Relaxed structures: I-42d CdSnP2(110) on P212121 Rb2S5(001)

3 cells of CdSnP2(110) on 3 of Rb2S5(001), with [1-11] along [010]; the film is strained by −2.6% and −5.0% in the plane and +3.0% along its normal. The learned potential PET-MAD placed the film on the substrate, for up to three pairs of terminations. DFT then relaxed up to 6 Å on each side of the interface, with the rest of the substrate held and the rest of the film rigid, and the same atoms of each slab alone.

The interface (33 Cd, 66 P, 36 Rb, 90 S and 33 Sn atoms), relaxed in r2SCAN+rVV10:
258
Lattice="0 6.8191 0 -19.6805 0 0 0 0 64" pbc="T T F"
S -13.545 2.663 7.573
S -6.985 2.663 7.573
S -0.424 2.663 7.573
S -16.735 1.645 8.147
S -10.175 1.645 8.147
S -3.614 1.645 8.147
Rb -16.844 5.051 8.129
Rb -10.284 5.051 8.129
Rb -3.723 5.051 8.129
S -14.756 1.186 8.37
S -8.196 1.186 8.37
S -1.636 1.186 8.37
S -13.542 4.337 8.845
S -6.982 4.337 8.845
S -0.421 4.337 8.845
S -19.02 3.999 10.549
S -12.459 3.999 10.549
S -5.899 3.999 10.549
Rb -18.901 0.574 10.712
Rb -12.341 0.574 10.712
Rb -5.781 0.574 10.712
Rb -15.618 2.841 11.232
Rb -9.058 2.841 11.232
Rb -2.498 2.841 11.232
S -15.776 6.255 11.434
S -9.216 6.255 11.434
S -2.655 6.255 11.434
S -16.85 5.952 13.155
S -10.29 5.952 13.155
S -3.73 5.952 13.155
S -17.993 2.273 13.608
S -11.433 2.273 13.608
S -4.873 2.273 13.608
S -13.396 1.705 13.701
S -6.836 1.705 13.701
S -0.276 1.705 13.701
Rb -13.621 5.131 13.831
Rb -7.061 5.131 13.831
Rb -0.501 5.131 13.831
S -16.764 0.791 14.402
S -10.204 0.791 14.402
S -3.644 0.791 14.402
S -16.037 4.201 16.31
S -9.476 4.201 16.31
S -2.916 4.201 16.31
Rb -19.18 1.721 16.881
Rb -12.62 1.721 16.881
Rb -6.059 1.721 16.881
S -19.404 5.114 17.01
S -12.844 5.114 17.01
S -6.284 5.114 17.01
S -14.808 5.682 17.103
S -8.248 5.682 17.103
S -1.687 5.682 17.103
S -15.951 2.542 17.556
S -9.391 2.542 17.556
S -2.83 2.542 17.556
S -17.005 2.857 19.28
S -10.445 2.857 19.28
S -3.885 2.857 19.28
Rb -17.183 6.267 19.474
Rb -10.623 6.267 19.474
Rb -4.063 6.267 19.474
Rb -13.903 3.961 19.983
Rb -7.343 3.961 19.983
Rb -0.783 3.961 19.983
S -13.725 0.553 20.177
S -7.165 0.553 20.177
S -0.605 0.553 20.177
S -19.231 0.868 21.901
S -12.671 0.868 21.901
S -6.11 0.868 21.901
S -18.088 4.546 22.354
S -11.528 4.546 22.354
S -4.967 4.546 22.354
S -16.124 5.114 22.447
S -9.564 5.114 22.447
S -3.004 5.114 22.447
Rb -15.9 1.688 22.577
Rb -9.339 1.688 22.577
Rb -2.779 1.688 22.577
S -19.317 6.028 23.148
S -12.757 6.028 23.148
S -6.196 6.028 23.148
S -13.484 2.618 25.056
S -6.924 2.618 25.056
S -0.364 2.618 25.056
Rb -16.901 5.098 25.627
Rb -10.341 5.098 25.627
Rb -3.781 5.098 25.627
S -14.713 1.137 25.849
S -8.153 1.137 25.849
S -1.593 1.137 25.849
S -16.677 1.705 25.756
S -10.116 1.705 25.756
S -3.556 1.705 25.756
S -13.57 4.277 26.302
S -7.01 4.277 26.302
S -0.45 4.277 26.302
S -19.011 4.012 27.99
S -12.604 3.906 28.085
S -5.995 3.938 28.07
Rb -18.925 0.638 28.34
Rb -5.68 0.589 28.28
Rb -15.766 3.031 28.491
Rb -12.447 0.43 28.567
Rb -9.154 2.725 28.79
Rb -2.426 3.034 28.785
S -9.303 6.144 28.84
S -2.595 6.415 29.029
S -15.749 6.508 29.04
S -10.332 5.328 30.441
S -18.017 2.996 30.79
S -3.558 6.127 30.821
S -16.696 6.666 30.857
S -0.212 2.353 31.218
Rb -7.025 5.303 31.305
S -4.614 2.459 31.359
Rb -14.139 4.312 31.469
S -16.569 1.769 31.671
S -11.382 1.334 31.848
Rb -0.304 5.792 31.788
S -3.299 1 32.01
S -6.518 2.02 32.024
S -9.999 6.624 32.1
S -13.229 0.57 32.346
P -2.593 3.854 34.001
P -9.194 1.626 34.187
P -15.833 5.894 34.189
P -12.537 3.94 34.373
P -5.981 6.043 34.418
P -19.217 1.329 34.459
Sn -6.813 1.556 34.626
Sn -13.461 6.249 34.688
Cd -16.704 1.296 34.87
Cd -10.089 3.818 34.892
Cd -3.493 6.006 34.892
Sn -0.417 3.564 34.978
Cd -3.263 3.008 36.417
Cd -9.846 0.77 36.492
P -12.383 0.593 36.604
P -5.775 2.776 36.559
Sn -13.23 2.917 36.561
Sn -6.649 5.101 36.625
Cd -16.396 5.196 36.553
Sn -0.095 0.413 36.714
P -15.719 2.77 36.666
P -18.941 4.896 36.704
P -2.573 0.577 36.756
P -9.124 5.169 36.751
P -12.454 3.938 38.733
P -18.956 1.577 38.769
Sn -16.48 1.724 38.802
P -9.174 1.693 38.809
Cd -6.647 1.772 38.776
P -2.649 3.933 38.786
Sn -9.977 4.032 38.81
P -15.72 6.195 38.816
P -5.886 6.19 38.752
Cd -13.197 6.342 38.776
Sn -3.419 6.286 38.826
Cd -0.14 3.928 38.904
P -2.603 0.54 40.912
Cd -0.09 0.623 40.948
P -15.723 2.813 40.912
Cd -13.21 2.896 40.948
P -9.163 5.087 40.912
Cd -6.65 5.169 40.948
P -12.408 0.518 40.986
Sn -9.938 0.604 40.954
P -5.848 2.791 40.986
Sn -3.378 2.877 40.954
P -18.968 5.064 40.986
Sn -16.498 5.15 40.954
P -19.005 1.675 43.14
P -9.127 1.657 43.066
Sn -6.657 1.74 43.101
Cd -16.492 1.761 43.105
P -12.445 3.948 43.14
P -2.567 3.93 43.066
Cd -9.932 4.034 43.105
Sn -0.097 4.013 43.101
P -15.687 6.203 43.066
P -5.885 6.221 43.14
Sn -13.217 6.286 43.101
Cd -3.371 6.307 43.105
P -12.443 0.54 45.219
P -5.883 2.813 45.219
P -19.003 5.087 45.219
P -2.568 0.518 45.293
Cd -9.93 0.623 45.255
Sn -0.098 0.604 45.26
P -15.688 2.791 45.293
Sn -13.218 2.877 45.26
Cd -3.37 2.896 45.255
P -9.128 5.064 45.293
Cd -16.49 5.169 45.255
Sn -6.658 5.15 45.26
P -18.967 1.657 47.372
Sn -16.497 1.74 47.407
P -9.165 1.675 47.446
Cd -6.651 1.761 47.411
P -12.407 3.93 47.372
P -2.605 3.948 47.446
Sn -9.937 4.013 47.407
Cd -0.091 4.034 47.411
P -15.725 6.221 47.446
P -5.847 6.203 47.372
Cd -13.212 6.307 47.411
Sn -3.377 6.286 47.407
P -2.603 0.54 49.525
P -15.723 2.813 49.525
P -9.163 5.087 49.525
P -12.408 0.518 49.599
Sn -9.938 0.604 49.566
Cd -0.09 0.623 49.561
P -5.848 2.791 49.599
Cd -13.21 2.896 49.561
Sn -3.378 2.877 49.566
P -18.968 5.064 49.599
Sn -16.498 5.15 49.566
Cd -6.65 5.169 49.561
P -9.14 1.637 51.721
Cd -16.525 1.739 51.669
Sn -6.66 1.72 51.688
P -2.58 3.91 51.721
Cd -9.964 4.012 51.669
Sn -0.1 3.993 51.688
P -15.7 6.183 51.721
Sn -13.22 6.266 51.688
Cd -3.404 6.285 51.669
P -19.038 1.643 51.759
P -12.478 3.916 51.759
P -5.918 6.189 51.759
P -12.397 0.542 53.769
P -5.837 2.815 53.769
P -18.957 5.088 53.769
P -2.647 0.543 53.863
Sn -0.162 0.57 53.892
P -15.768 2.817 53.863
Sn -13.282 2.842 53.892
P -9.207 5.09 53.863
Sn -6.722 5.115 53.892
Cd -9.877 0.697 54.042
Cd -3.317 2.97 54.042
Cd -16.438 5.243 54.042
Sn -16.697 1.331 55.613
Cd -6.943 1.49 55.575
Sn -10.137 3.604 55.613
Cd -0.383 3.764 55.575
Sn -3.577 5.877 55.613
Cd -13.503 6.037 55.575
P -19.11 1.469 56.124
P -12.55 3.742 56.124
P -5.99 6.015 56.124
P -9.275 1.535 56.44
P -2.715 3.808 56.44
P -15.835 6.081 56.44

The strained slab of I-42d CdSnP2(110) alone (33 Cd, 66 P and 33 Sn atoms), relaxed in r2SCAN+rVV10:
132
Lattice="0 6.8191 0 -19.6805 0 0 0 0 35.84" pbc="T T F"
P -9.243 1.536 6.705
P -2.683 3.808 6.705
P -15.803 6.081 6.705
P -19.158 1.491 7.055
P -12.598 3.764 7.055
P -6.038 6.037 7.055
Cd -16.678 1.415 7.599
Sn -7.013 1.426 7.57
Cd -10.117 3.688 7.599
Sn -0.452 3.699 7.569
Sn -13.573 5.972 7.57
Cd -3.558 5.961 7.599
Cd -9.859 0.706 9.106
Cd -3.299 2.979 9.106
Cd -16.419 5.251 9.106
P -12.386 0.474 9.306
Sn -0.097 0.539 9.291
P -5.825 2.747 9.306
Sn -13.218 2.812 9.291
P -18.946 5.02 9.306
Sn -6.658 5.085 9.291
P -2.578 0.57 9.403
P -15.699 2.843 9.403
P -9.139 5.116 9.403
P -18.992 1.629 11.416
P -12.432 3.901 11.416
P -5.872 6.175 11.416
Sn -16.52 1.743 11.486
P -9.198 1.663 11.451
Cd -6.677 1.734 11.509
P -2.638 3.936 11.452
Sn -9.96 4.016 11.486
Cd -0.117 4.007 11.509
P -15.758 6.209 11.451
Cd -13.237 6.279 11.509
Sn -3.4 6.289 11.486
P -2.603 0.548 13.58
Sn -9.939 0.612 13.621
Cd -0.091 0.631 13.615
P -15.724 2.821 13.58
Cd -13.211 2.904 13.615
Sn -3.379 2.885 13.621
P -9.164 5.094 13.58
Sn -16.499 5.158 13.621
Cd -6.651 5.177 13.615
P -12.409 0.525 13.653
P -5.849 2.799 13.653
P -18.969 5.072 13.653
P -9.128 1.664 15.733
P -2.567 3.937 15.733
P -15.688 6.21 15.733
P -19.006 1.683 15.807
Sn -6.658 1.748 15.768
Cd -16.492 1.769 15.772
P -12.446 3.956 15.807
Cd -9.932 4.042 15.772
Sn -0.097 4.021 15.768
P -5.885 6.229 15.807
Sn -13.218 6.294 15.768
Cd -3.372 6.315 15.772
P -12.444 0.548 17.886
Cd -9.931 0.631 17.922
Sn -0.099 0.612 17.927
P -5.883 2.821 17.886
Sn -13.219 2.885 17.927
Cd -3.371 2.904 17.922
P -19.004 5.094 17.886
Cd -16.491 5.177 17.922
Sn -6.659 5.158 17.927
P -2.569 0.525 17.96
P -15.689 2.799 17.96
P -9.129 5.072 17.96
P -18.968 1.664 20.039
P -12.408 3.937 20.039
P -5.848 6.21 20.039
Sn -16.498 1.748 20.074
P -9.166 1.683 20.113
Cd -6.652 1.769 20.078
Sn -9.938 4.021 20.074
P -2.605 3.956 20.113
Cd -0.092 4.042 20.078
P -15.726 6.229 20.113
Cd -13.212 6.315 20.078
Sn -3.377 6.294 20.074
P -2.603 0.548 22.192
Sn -9.939 0.612 22.234
Cd -0.091 0.631 22.228
P -15.724 2.821 22.192
Cd -13.211 2.904 22.228
Sn -3.379 2.885 22.234
P -9.164 5.094 22.192
Sn -16.499 5.158 22.234
Cd -6.651 5.177 22.228
P -12.409 0.525 22.266
P -5.849 2.799 22.266
P -18.969 5.072 22.266
Cd -16.525 1.747 24.336
Cd -9.965 4.02 24.336
Cd -3.405 6.293 24.336
P -9.141 1.644 24.388
P -19.039 1.65 24.427
Sn -6.661 1.728 24.355
P -12.479 3.923 24.427
P -2.581 3.917 24.388
Sn -0.101 4.001 24.355
P -15.701 6.19 24.388
P -5.918 6.196 24.427
Sn -13.221 6.274 24.355
P -12.398 0.55 26.436
P -5.838 2.823 26.436
P -18.958 5.096 26.436
P -2.648 0.551 26.53
P -15.768 2.824 26.53
P -9.208 5.097 26.53
Sn -0.162 0.577 26.56
Sn -13.283 2.85 26.56
Sn -6.722 5.123 26.56
Cd -9.878 0.705 26.71
Cd -3.318 2.978 26.71
Cd -16.438 5.251 26.71
Cd -6.944 1.498 28.242
Cd -0.384 3.771 28.242
Cd -13.504 6.044 28.242
Sn -16.698 1.339 28.28
Sn -10.137 3.612 28.28
Sn -3.577 5.885 28.28
P -19.111 1.477 28.791
P -12.551 3.75 28.791
P -5.991 6.023 28.791
P -9.275 1.543 29.107
P -2.715 3.816 29.107
P -15.836 6.089 29.107
